Relaxed structures: Fm-3m KI(110) on Fd-3m Si(111)

4 cells of KI(110) on 11 of Si(111), with [1-10] along [2-31]; the film is strained by +3.8% and −2.7% in the plane and −1.3% along its normal. The learned potential PET-MAD placed the film on the substrate, for up to three pairs of terminations. DFT then relaxed up to 6 Å on each side of the interface, with the rest of the substrate held and the rest of the film rigid, and the same atoms of each slab alone.

The interface (11 H, 32 I, 32 K and 176 Si atoms), relaxed in r2SCAN+rVV10:
251
Lattice="-1.9202 9.9774 0 -13.441 -3.3258 0 0 0 57.6" pbc="T T F"
H -13.43 -3.32 6.772
H -11.509 0.006 6.772
H -7.669 0.006 6.772
H -3.829 0.006 6.772
H -13.43 3.332 6.772
H -9.589 3.332 6.772
H -5.749 3.332 6.772
H -1.909 3.332 6.772
H -11.509 6.657 6.772
H -7.669 6.657 6.772
H -3.829 6.657 6.772
Si -13.432 -3.322 8.265
Si -11.512 0.004 8.265
Si -7.672 0.004 8.265
Si -3.832 0.004 8.265
Si -13.432 3.33 8.265
Si -9.592 3.33 8.265
Si -5.752 3.33 8.265
Si -1.911 3.33 8.265
Si -11.512 6.656 8.265
Si -7.672 6.656 8.265
Si -3.832 6.656 8.265
Si -11.513 -2.215 9.021
Si -13.433 1.111 9.021
Si -9.593 1.111 9.021
Si -5.753 1.111 9.021
Si -1.913 1.111 9.021
Si -11.513 4.437 9.021
Si -7.673 4.437 9.021
Si -3.833 4.437 9.021
Si -9.593 7.763 9.021
Si -5.753 7.763 9.021
Si -1.913 7.763 9.021
Si -11.512 -2.214 11.37
Si -13.432 1.112 11.37
Si -9.591 1.112 11.37
Si -5.751 1.112 11.37
Si -1.911 1.112 11.37
Si -11.512 4.438 11.37
Si -7.671 4.438 11.37
Si -3.831 4.438 11.37
Si -9.591 7.764 11.37
Si -5.751 7.764 11.37
Si -1.911 7.764 11.37
Si -13.431 -1.106 12.15
Si -9.591 -1.106 12.15
Si -5.751 -1.106 12.15
Si -11.511 2.22 12.15
Si -7.671 2.22 12.15
Si -3.831 2.22 12.15
Si -13.431 5.546 12.15
Si -9.591 5.546 12.15
Si -5.751 5.546 12.15
Si -1.911 5.546 12.15
Si -3.831 8.872 12.15
Si -13.441 -1.109 14.497
Si -9.601 -1.109 14.497
Si -5.76 -1.109 14.497
Si -11.521 2.217 14.497
Si -7.681 2.217 14.497
Si -3.84 2.217 14.497
Si -13.441 5.543 14.497
Si -9.601 5.543 14.497
Si -5.76 5.543 14.497
Si -1.92 5.543 14.497
Si -3.84 8.869 14.497
Si -11.521 0 15.281
Si -7.681 0 15.281
Si -3.84 0 15.281
Si 0 0 15.281
Si -13.441 3.326 15.281
Si -9.601 3.326 15.281
Si -5.76 3.326 15.281
Si -1.92 3.326 15.281
Si -11.521 6.652 15.281
Si -7.681 6.652 15.281
Si -3.84 6.652 15.281
Si -11.521 0 17.632
Si -7.681 0 17.632
Si -3.84 0 17.632
Si 0 0 17.632
Si -13.441 3.326 17.632
Si -9.601 3.326 17.632
Si -5.76 3.326 17.632
Si -1.92 3.326 17.632
Si -11.521 6.652 17.632
Si -7.681 6.652 17.632
Si -3.84 6.652 17.632
Si -11.521 -2.217 18.416
Si -13.441 1.109 18.416
Si -9.601 1.109 18.416
Si -5.76 1.109 18.416
Si -1.92 1.109 18.416
Si -11.521 4.434 18.416
Si -7.681 4.434 18.416
Si -3.84 4.434 18.416
Si -9.601 7.76 18.416
Si -5.76 7.76 18.416
Si -1.92 7.76 18.416
Si -11.521 -2.217 20.768
Si -13.441 1.109 20.768
Si -9.601 1.109 20.768
Si -5.76 1.109 20.768
Si -1.92 1.109 20.768
Si -11.521 4.434 20.768
Si -7.681 4.434 20.768
Si -3.84 4.434 20.768
Si -9.601 7.76 20.768
Si -5.76 7.76 20.768
Si -1.92 7.76 20.768
Si -13.441 -1.109 21.552
Si -9.601 -1.109 21.552
Si -5.76 -1.109 21.552
Si -11.521 2.217 21.552
Si -7.681 2.217 21.552
Si -3.84 2.217 21.552
Si -13.441 5.543 21.552
Si -9.601 5.543 21.552
Si -5.76 5.543 21.552
Si -1.92 5.543 21.552
Si -3.84 8.869 21.552
Si -13.441 -1.109 23.904
Si -9.601 -1.109 23.904
Si -5.76 -1.109 23.904
Si -11.521 2.217 23.904
Si -7.681 2.217 23.904
Si -3.84 2.217 23.904
Si -13.441 5.543 23.904
Si -9.601 5.543 23.904
Si -5.76 5.543 23.904
Si -1.92 5.543 23.904
Si -3.84 8.869 23.904
Si -11.521 0 24.688
Si -7.681 0 24.688
Si -3.84 0 24.688
Si 0 0 24.688
Si -13.441 3.326 24.688
Si -9.601 3.326 24.688
Si -5.76 3.326 24.688
Si -1.92 3.326 24.688
Si -11.521 6.652 24.688
Si -7.681 6.652 24.688
Si -3.84 6.652 24.688
Si -7.675 -0.006 27.043
Si -3.816 0.017 27.035
Si -9.599 3.324 27.039
Si -5.749 3.313 27.048
Si -1.922 3.33 27.032
Si -11.56 6.649 27.026
Si -7.664 6.632 27.037
Si -3.816 6.637 27.039
Si -13.436 -3.303 27.06
Si -11.529 0.009 27.065
Si -13.456 3.329 27.05
Si -9.592 1.107 27.83
Si -5.748 1.069 27.845
Si -1.915 1.131 27.848
Si -11.528 4.435 27.8
Si -7.674 4.414 27.822
Si -3.833 4.427 27.838
Si -9.616 7.727 27.754
Si -5.737 7.769 27.763
Si -11.514 -2.196 27.889
Si -13.46 1.12 27.852
Si -1.924 7.78 27.858
Si -5.728 7.736 30.134
Si -9.61 7.757 30.132
Si -13.453 1.049 30.239
Si -9.495 1.219 30.2
Si -1.937 1.313 30.197
Si -7.564 4.384 30.163
Si -3.948 4.411 30.185
Si -11.635 4.485 30.155
Si -1.834 7.861 30.247
Si -11.643 -2.222 30.266
Si -5.733 -0.978 30.347
Si -5.741 1.323 30.266
Si -11.513 2.234 30.742
Si -9.571 5.457 30.709
Si -3.838 9.016 30.735
Si -9.635 -1.06 30.759
Si -1.995 5.563 30.781
Si -5.77 5.605 31.06
Si -13.487 -1.067 31.24
Si -7.654 2.267 31.241
Si -3.829 2.29 31.247
Si -13.413 5.589 31.255
I -9.541 5.034 33.329
I -9.109 -1.013 33.426
I -3.984 9.289 33.397
K -5.545 -0.179 33.513
I -2.332 5.479 33.458
K -12.585 3.218 33.705
K -6.077 4.269 33.846
K -12.203 -2.42 33.877
K -2.286 2.503 35.251
K -9.15 1.291 36.045
I -12.492 0.388 36.111
I -6.736 7.049 36.107
I -5.707 1.938 36.236
K -3.318 7.669 36.236
I -13.399 5.329 36.312
K -10.102 6.371 36.269
K -11.991 -2.129 38.578
I -8.63 -1.298 38.578
K -5.27 -0.466 38.578
I -1.91 0.365 38.578
K -12.951 2.86 38.578
I -9.59 3.691 38.578
K -6.23 4.523 38.578
I -2.87 5.354 38.578
I -12.471 0.365 41.026
K -9.11 1.197 41.026
I -5.75 2.028 41.026
K -2.39 2.86 41.026
I -13.431 5.354 41.026
K -10.07 6.186 41.026
I -6.71 7.017 41.026
K -3.35 7.848 41.026
K -11.991 -2.129 43.473
I -8.63 -1.298 43.473
K -5.27 -0.466 43.473
I -1.91 0.365 43.473
K -12.951 2.86 43.473
I -9.59 3.691 43.473
K -6.23 4.523 43.473
I -2.87 5.354 43.473
I -12.471 0.365 45.921
K -9.11 1.197 45.921
I -5.75 2.028 45.921
K -2.39 2.86 45.921
I -13.431 5.354 45.921
K -10.07 6.186 45.921
I -6.71 7.017 45.921
K -3.35 7.848 45.921
K -11.985 -2.129 48.409
I -8.625 -1.297 48.362
K -5.265 -0.466 48.409
I -1.905 0.366 48.362
K -12.945 2.86 48.409
I -9.585 3.692 48.362
K -6.225 4.523 48.409
I -2.865 5.355 48.362
K -9.108 1.194 50.676
K -2.387 2.857 50.676
K -10.068 6.183 50.676
K -3.347 7.846 50.676
I -12.468 0.367 50.791
I -5.747 2.03 50.791
I -13.428 5.355 50.791
I -6.707 7.018 50.791

The strained slab of Fm-3m KI(110) alone (32 I and 32 K atoms), relaxed in r2SCAN+rVV10:
64
Lattice="-1.9202 9.9774 0 -13.441 -3.3258 0 0 0 30.24" pbc="T T F"
I -8.624 -1.318 6.58
I -1.904 0.345 6.58
I -9.584 3.671 6.58
I -2.864 5.333 6.58
K -11.986 -2.151 6.695
K -5.265 -0.488 6.695
K -12.946 2.838 6.695
K -6.225 4.501 6.695
I -12.467 0.346 9.007
K -9.105 1.175 8.959
I -5.747 2.009 9.007
K -2.384 2.838 8.959
I -13.427 5.335 9.007
K -10.065 6.163 8.959
I -6.707 6.998 9.007
K -3.344 7.826 8.959
K -11.986 -2.149 11.447
I -8.626 -1.317 11.447
K -5.266 -0.486 11.447
I -1.905 0.346 11.447
K -12.946 2.84 11.447
I -9.586 3.671 11.447
K -6.226 4.503 11.447
I -2.866 5.334 11.447
I -12.466 0.346 13.895
K -9.106 1.177 13.895
I -5.746 2.009 13.895
K -2.386 2.84 13.895
I -13.426 5.334 13.895
K -10.066 6.166 13.895
I -6.706 6.997 13.895
K -3.346 7.829 13.895
K -11.986 -2.149 16.343
I -8.626 -1.317 16.343
K -5.266 -0.486 16.343
I -1.905 0.346 16.343
K -12.946 2.84 16.343
I -9.586 3.671 16.343
K -6.226 4.503 16.343
I -2.866 5.334 16.343
I -12.466 0.346 18.79
K -9.106 1.177 18.79
I -5.746 2.009 18.79
K -2.386 2.84 18.79
I -13.426 5.334 18.79
K -10.066 6.166 18.79
I -6.706 6.997 18.79
K -3.346 7.829 18.79
I -8.621 -1.316 21.232
I -1.9 0.347 21.232
I -9.581 3.672 21.232
I -2.861 5.335 21.232
K -11.981 -2.149 21.279
K -5.261 -0.486 21.279
K -12.941 2.84 21.279
K -6.221 4.503 21.279
K -9.104 1.175 23.545
K -2.383 2.838 23.545
K -10.064 6.163 23.545
K -3.343 7.826 23.545
I -12.464 0.347 23.66
I -5.743 2.01 23.66
I -13.424 5.336 23.66
I -6.703 6.999 23.66
